Relaxed structures from a DFT study of these cases:
- the reaction Si* + F* + HNMe2(g) → Si(NMe2)* + HF(g) at a top Si atom (originally bonded to 3 N and 1 F) on β-Si3N4(0001) with 6.0 F and 6.0 NH per nm²
- the reaction Si* + F* + Ga(NMe2)3(g) → Si(NMe2)* + GaF(NMe2)2(g) at a top Si atom (originally bonded to 3 N and 1 F) on β-Si3N4(0001) with 6.0 F and 6.0 NH per nm²
- a top Si atom (originally bonded to 3 N and 1 F) carrying 1 NMe2 (the surface has 1 F fewer) on β-Si3N4(0001) with 6.0 F and 6.0 NH per nm²

They can include metastable forms and reference structures, such as a clean host or a free molecule. Learned potentials proposed many of the starting structures, and made any amorphous part.

A slab (C2F8H33N61Si45), relaxed in r2SCAN+rVV10 with the first 60 atoms held:
149
Lattice="13.1581 0 0 -6.5791 11.3953 0 0 0 27.5" pbc="T T F"
H 10.907 0.976 6
H 6.859 1.361 6
H 1.971 1.461 6
H 4.328 4.775 6
H 0.28 5.159 6
H 8.55 5.26 6
H -2.251 8.573 6
H 6.859 8.958 6
H 1.971 9.058 6
H 4.546 1.866 6.36
H -0.657 2.727 6.36
H 9.269 3.005 6.359
H -2.033 5.664 6.36
H 5.922 6.525 6.36
H 2.689 6.803 6.359
H 4.546 9.463 6.36
H -0.657 10.323 6.36
H -3.89 10.602 6.359
N 8.772 0 7.197
Si 10.487 0.212 7.197
Si 7.731 1.379 7.197
Si 1.52 2.207 7.197
N -0.203 2.392 7.197
N 4.609 2.426 7.197
N 8.752 2.779 7.197
N 2.193 3.798 7.197
Si 3.908 4.011 7.197
Si 1.152 5.177 7.197
Si 8.099 6.006 7.197
N -1.97 6.225 7.197
N 6.376 6.191 7.197
N 2.173 6.577 7.197
N -4.386 7.597 7.197
Si -2.672 7.809 7.197
Si 7.731 8.975 7.197
Si 1.52 9.804 7.197
N -0.203 9.989 7.197
N 4.609 10.023 7.197
N -4.406 10.375 7.197
N 4.386 0 8.649
N 10.985 1.02 8.649
N 1.97 1.372 8.649
N 6.783 1.406 8.649
Si 5.059 1.591 8.649
Si -1.152 2.42 8.649
Si 9.251 3.586 8.649
N -2.193 3.799 8.649
N 4.406 4.818 8.649
N 0.203 5.205 8.649
N 8.549 5.171 8.649
Si -1.52 5.389 8.649
Si 5.427 6.218 8.649
Si 2.672 7.384 8.649
N 4.386 7.597 8.649
N -2.173 8.617 8.649
N 1.97 8.969 8.649
N 6.782 9.003 8.649
Si 5.059 9.188 8.649
Si -1.152 10.017 8.649
Si -3.908 11.183 8.649
Si 10.488 0.201 10.09
Si 7.74 1.381 10.089
Si 1.51 2.201 10.116
N -0.219 2.384 10.101
N 4.619 2.415 10.103
N 8.752 2.791 10.101
N 2.193 3.793 10.105
Si 3.906 4 10.088
Si 1.161 5.178 10.091
Si 8.089 6.011 10.091
N -1.957 6.215 10.104
N 6.362 6.19 10.102
N 2.176 6.59 10.102
N -4.385 7.599 10.106
Si -2.668 7.798 10.092
Si 7.742 8.987 10.091
Si 1.509 9.805 10.092
N -0.219 9.98 10.104
N 4.624 10.013 10.105
N -4.404 10.397 10.105
N 2.193 11.391 10.102
N 10.944 1.03 11.533
N 6.793 1.361 11.532
N 4.37 4.834 11.526
N 0.215 5.166 11.534
N 8.568 5.193 11.534
N -2.204 8.619 11.537
N 1.995 8.992 11.536
N 6.796 8.972 11.536
N 1.975 1.395 11.58
Si 5.077 1.585 11.564
Si -1.167 2.412 11.561
Si 9.24 3.6 11.565
Si -1.5 5.385 11.568
Si 5.417 6.207 11.567
Si 2.664 7.395 11.57
Si 5.079 9.188 11.571
Si -1.164 10.001 11.569
Si -3.919 11.208 11.575
N 10.957 3.801 11.661
N 4.386 7.6 11.677
N -2.194 11.393 11.673
N -0.164 2.378 12.933
N 4.637 2.509 12.934
N 8.684 2.739 12.94
N 6.438 6.152 12.943
N -1.959 6.292 12.947
N 2.108 6.533 12.941
N -0.143 9.945 12.946
N 4.62 10.104 12.947
N -4.442 10.309 12.937
Si 10.458 0.233 12.975
Si 7.726 1.345 12.975
Si 3.888 4.027 12.964
Si 1.155 5.13 12.976
Si 8.123 6.005 12.981
Si -2.689 7.817 12.979
Si 7.736 8.929 12.974
Si 1.543 9.809 12.979
Si 1.525 2.196 13.083
N 2.207 3.789 13.125
N 8.778 7.581 13.137
N 2.189 11.389 13.133
H 4.765 2.023 13.811
H -0.646 2.619 13.79
H 9.128 3.022 13.805
H -1.93 5.767 13.812
H 5.971 6.398 13.807
H 2.554 6.81 13.807
H 4.601 9.564 13.804
H -0.608 10.187 13.812
H -3.926 10.541 13.777
F 4.358 4.862 14.245
F 6.77 8.902 14.246
F 10.907 1.073 14.256
F 6.768 1.323 14.254
F 0.199 5.113 14.255
F 8.616 5.183 14.255
F -2.237 8.664 14.256
F 2.048 8.992 14.254
H 0.175 0.156 14.425
N 1.834 1.446 14.588
C 0.891 0.499 15.166
H 3.289 2.807 15.297
C 2.84 1.849 15.552
H -5.175 11.012 15.57
H 3.639 1.1 15.663
H 0.338 0.963 15.993
H 2.379 1.974 16.538

A slab (C2F8H33N61Si45), relaxed in r2SCAN+rVV10 with the first 60 atoms held:
149
Lattice="13.1581 0 0 -6.5791 11.3953 0 0 0 27.5" pbc="T T F"
H 10.907 0.976 6
H 6.859 1.361 6
H 1.971 1.461 6
H 4.328 4.775 6
H 0.28 5.159 6
H 8.55 5.26 6
H -2.251 8.573 6
H 6.859 8.958 6
H 1.971 9.058 6
H 4.546 1.866 6.36
H -0.657 2.727 6.36
H 9.269 3.005 6.359
H -2.033 5.664 6.36
H 5.922 6.525 6.36
H 2.689 6.803 6.359
H 4.546 9.463 6.36
H -0.657 10.323 6.36
H -3.89 10.602 6.359
N 8.772 0 7.197
Si 10.487 0.212 7.197
Si 7.731 1.379 7.197
Si 1.52 2.207 7.197
N -0.203 2.392 7.197
N 4.609 2.426 7.197
N 8.752 2.779 7.197
N 2.193 3.798 7.197
Si 3.908 4.011 7.197
Si 1.152 5.177 7.197
Si 8.099 6.006 7.197
N -1.97 6.225 7.197
N 6.376 6.191 7.197
N 2.173 6.577 7.197
N -4.386 7.597 7.197
Si -2.672 7.809 7.197
Si 7.731 8.975 7.197
Si 1.52 9.804 7.197
N -0.203 9.989 7.197
N 4.609 10.023 7.197
N -4.406 10.375 7.197
N 4.386 0 8.649
N 10.985 1.02 8.649
N 1.97 1.372 8.649
N 6.783 1.406 8.649
Si 5.059 1.591 8.649
Si -1.152 2.42 8.649
Si 9.251 3.586 8.649
N -2.193 3.799 8.649
N 4.406 4.818 8.649
N 0.203 5.205 8.649
N 8.549 5.171 8.649
Si -1.52 5.389 8.649
Si 5.427 6.218 8.649
Si 2.672 7.384 8.649
N 4.386 7.597 8.649
N -2.173 8.617 8.649
N 1.97 8.969 8.649
N 6.782 9.003 8.649
Si 5.059 9.188 8.649
Si -1.152 10.017 8.649
Si -3.908 11.183 8.649
Si 10.49 0.201 10.09
Si 7.742 1.381 10.088
Si 1.515 2.201 10.117
N -0.215 2.382 10.101
N 4.62 2.422 10.101
N 8.755 2.792 10.102
N 2.192 3.792 10.109
Si 3.905 4.007 10.089
Si 1.159 5.179 10.092
Si 8.088 6.011 10.09
N -1.956 6.219 10.103
N 6.36 6.184 10.102
N 2.172 6.591 10.102
N -4.386 7.596 10.101
Si -2.671 7.803 10.094
Si 7.736 8.98 10.091
Si 1.51 9.805 10.092
N -0.217 9.981 10.104
N 4.619 10.012 10.103
N -4.4 10.387 10.103
N 2.196 11.393 10.104
N 10.954 1.03 11.533
N 6.799 1.361 11.533
N 4.346 4.855 11.524
N 0.214 5.167 11.535
N 8.571 5.196 11.533
N -2.22 8.637 11.54
N 6.782 8.935 11.527
N 1.992 8.992 11.537
N 1.992 1.392 11.583
Si 5.083 1.594 11.559
Si -1.162 2.415 11.56
Si 9.243 3.604 11.565
Si -1.502 5.391 11.568
Si 5.413 6.213 11.566
Si 2.659 7.393 11.571
Si 5.075 9.182 11.567
Si -1.165 10.009 11.568
Si -3.912 11.189 11.577
N 4.391 0.008 11.652
N 10.961 3.803 11.665
N 4.378 7.6 11.678
N -0.154 2.403 12.937
N 4.67 2.544 12.919
N 8.689 2.742 12.941
N 6.436 6.149 12.941
N -1.967 6.303 12.94
N 2.101 6.533 12.945
N -0.145 9.95 12.946
N 4.623 10.102 12.943
N -4.474 10.339 12.947
Si 10.465 0.23 12.973
Si 7.736 1.344 12.97
Si 3.886 4.041 12.967
Si 1.153 5.128 12.976
Si 8.124 6.019 12.974
Si -2.693 7.834 12.989
Si 7.732 8.949 12.969
Si 1.54 9.809 12.98
Si 1.533 2.184 13.068
N 2.205 3.784 13.144
N -4.386 7.598 13.123
N 2.195 11.388 13.132
H -4.654 11.004 13.718
H 5.021 2.184 13.794
H -0.627 2.771 13.752
H 9.127 3.029 13.807
H -1.918 5.789 13.811
H 5.971 6.387 13.807
H 2.544 6.816 13.811
H 4.629 9.571 13.805
H -0.623 10.148 13.816
F 10.907 1.074 14.255
F 6.775 1.331 14.253
F 4.361 4.863 14.252
F 0.189 5.102 14.251
F 8.621 5.201 14.251
F -2.212 8.638 14.276
F 2.04 8.993 14.256
F 6.779 8.956 14.25
H 3.845 0.663 14.395
N 1.828 1.266 14.523
C 3.148 1.079 15.121
H -0.187 1.293 15.166
H 3.567 2.006 15.54
C 0.813 1.383 15.578
H 3.064 0.356 15.936
H 0.895 2.326 16.135
H 0.948 0.563 16.288
